Relaxed structures: Na4Mg2CS2

In Na4Mg2CS2, every Mg atom was replaced by Ca, Zn or Cd. Each began in the structure of Na4Mg2CS2, and the atoms and the lattice relaxed within its symmetry.

Na4Ca2CS2 (P4/mmm), unstable to distortion according to a learned potential, relaxed in PBE:
{"group": "P4/mmm", "cell": {"a": 5.187, "c": 7.786}, "sites": [["C", "1c", 0.5, 0.5, 0], ["Ca", "2f", 0, 0.5, 0], ["Na", "2g", 0, 0, 0.3398], ["Na", "2h", 0.5, 0.5, 0.3291], ["S", "2e", 0, 0.5, 0.5]]}

Na4Cd2CS2 (P4/mmm), held on the lattice of Na4Mg2CS2, relaxed in PBE:
{"group": "P4/mmm", "cell": {"a": 4.665, "c": 8.565}, "sites": [["C", "1c", 0.5, 0.5, 0], ["Cd", "2f", 0, 0.5, 0], ["Na", "2g", 0, 0, 0.3241], ["Na", "2h", 0.5, 0.5, 0.3161], ["S", "2e", 0, 0.5, 0.5]]}
